Relaxed structures from a DFT study of an O vacancy in amorphous In-Ga-Zn oxide (In:Ga:Zn = 5:1:6)

They can include metastable forms and reference structures, such as a clean host or a free molecule. Learned potentials proposed many of the starting structures, and made any amorphous part.

A periodic cell (Ga6In30O89Zn36), relaxed in HSE06:
161
Lattice="12.7547 0 0 0 12.7547 0 0 0 12.7547" pbc="T T T"
In 1.352 11.61 0.032
O 7.326 0.889 0.096
Zn 12.502 8.43 0.072
Zn 4.979 10.147 0.107
O 2.057 1.023 0.248
In 8.843 2.424 0.232
Zn 10.32 6.104 0.439
O 0.932 4.33 0.494
O 6.974 3.449 0.582
Zn 9.803 9.491 0.585
In 11.817 3.444 0.762
O 3.312 11.292 1.009
In 6.406 5.24 1.43
O 9.199 11.238 1.4
O 4.774 1.26 1.523
Zn 3.059 4.602 1.511
O 6.973 7.371 1.501
O 9.988 7.747 1.603
O 6.196 10.124 1.601
O 12.719 12.011 1.595
Zn 0.542 5.767 1.773
O 0.394 7.751 1.786
In 10.665 0.277 1.883
O 3.596 8.636 1.899
In 6.766 1.144 2.075
In 1.237 1.287 2.146
O 12.059 1.959 2.097
O 11.499 5.139 2.185
O 8.911 1.781 2.285
O 4.756 4.882 2.637
Ga 3.313 10.438 2.585
O 2.376 2.93 2.721
In 5.584 8.505 2.723
Zn 7.828 10.573 2.695
O 8.038 5.099 2.789
O 2.13 5.721 2.876
In 8.437 7.111 3.083
In 11.505 7.847 3.106
In 4.372 2.634 3.306
In 1.978 7.766 3.282
O 7.17 12.288 3.407
O 6.403 2.556 3.567
O 1.831 9.953 3.607
In 0.016 11.298 3.586
In 8.335 3.258 3.746
O 11.342 9.771 3.742
O 1.57 12.739 3.691
O 10.688 12.544 3.844
O 8.271 9.08 3.866
Ga 11.247 4.881 4.03
O 4.537 10.437 4.001
Zn 1.754 4.127 4.161
O 10.253 6.551 4.249
O 6.209 7.161 4.184
Zn 8.741 0.116 4.456
Zn 5.508 12.163 4.465
O 4.21 0.921 4.585
O 10.139 3.616 4.631
In 4.542 5.826 4.626
O 0.291 7.593 4.605
O 3.474 7.707 4.763
O 0.11 4.699 4.894
Zn 9.695 9.905 4.933
O 3.603 3.998 4.978
Ga 2.528 0.436 5.16
O 8.333 1.755 5.458
In 3.086 9.691 5.462
Zn 12.501 9.233 5.618
O 12.65 11.254 5.743
Zn 11.065 12.331 5.77
O 9.214 11.544 5.895
O 1.837 1.85 6.079
Zn 0.434 6.263 6.068
Zn 10.038 2.42 6.214
Zn 10.007 7.036 6.171
In 6.476 7.919 6.162
O 10.679 8.874 6.32
O 2.918 11.704 6.291
O 6.18 12.408 6.292
Zn 3.437 2.861 6.55
O 5.071 6.277 6.711
O 1.464 9.267 6.667
In 6.666 1.713 6.797
O 8.186 6.766 6.817
O 11.262 1.106 6.879
O 6.531 3.751 6.942
O 11.494 6.198 7.057
Zn 7.858 11.764 7.21
Zn 0.332 1.822 7.287
Zn 8.133 4.796 7.263
Zn 1.161 11.235 7.339
Zn 4.454 12.428 7.283
O 9.704 3.772 7.549
O 1.708 6.484 7.616
O 4.612 1.57 7.725
Zn 3.565 7.064 7.694
Ga 11.216 4.674 7.951
Zn 5.779 9.709 8.019
O 0.008 3.619 8.172
O 3.467 3.877 8.179
Zn 10.888 9.017 8.178
O 0.603 0.101 8.329
Zn 1.113 8.284 8.32
In 5.463 4.863 8.377
O 7.524 0.705 8.461
O 4.029 8.821 8.507
Zn 11.377 12.643 8.533
Zn 1.775 4.737 8.575
O 7.404 10.571 8.649
Zn 7.99 7.215 8.858
O 4.782 11.355 8.859
O 10.815 10.818 9.121
O 7.557 5.323 9.15
O 1.392 10.235 9.181
Ga 4.056 2.348 9.367
O 9.577 8.192 9.387
O 12.292 8.27 9.407
O 4.255 6.245 9.504
Zn 8.84 1.15 9.826
O 10.735 1.203 9.79
O 10.895 5.049 9.799
In 6.345 12.276 9.899
Zn 1.576 0.201 9.977
In 3.3 10.315 9.96
O 2.428 1.93 10.082
Zn 12.349 3.684 10.147
Zn 4.972 7.926 10.087
O 6.83 8.162 10.104
In 8.887 10.07 10.081
O 5.141 3.715 10.177
Zn 10.968 7.105 10.415
O 1.38 4.568 10.476
In 12.438 10.174 10.46
In 8.964 4.663 10.605
O 5.088 1.162 10.711
O 8.361 12.073 10.702
O 8.213 2.738 10.878
O 2.808 11.95 11.159
O 0 12.231 11.204
Ga 11.557 0.872 11.371
In 4.112 5.37 11.389
O 4.148 9.075 11.482
O 12.516 2.458 11.632
In 6.172 2.665 11.652
O 9.029 6.434 11.707
Zn 0.928 5.869 11.796
In 1.915 2.882 11.87
O 5.741 11.614 11.896
O 11.158 9.533 11.979
O 11.963 6.662 12.091
In 7.331 7.582 12.081
O 8.233 9.546 12.078
O 1.238 9.572 12.198
O 5.881 6.022 12.255
O 2.64 6.518 12.393
In 4.131 0.273 12.546
O 3.694 3.74 12.612
O 10.075 4.097 12.65
In 7.759 11.61 12.648
O 10.338 0.925 12.709
Zn 2.753 8.379 12.716
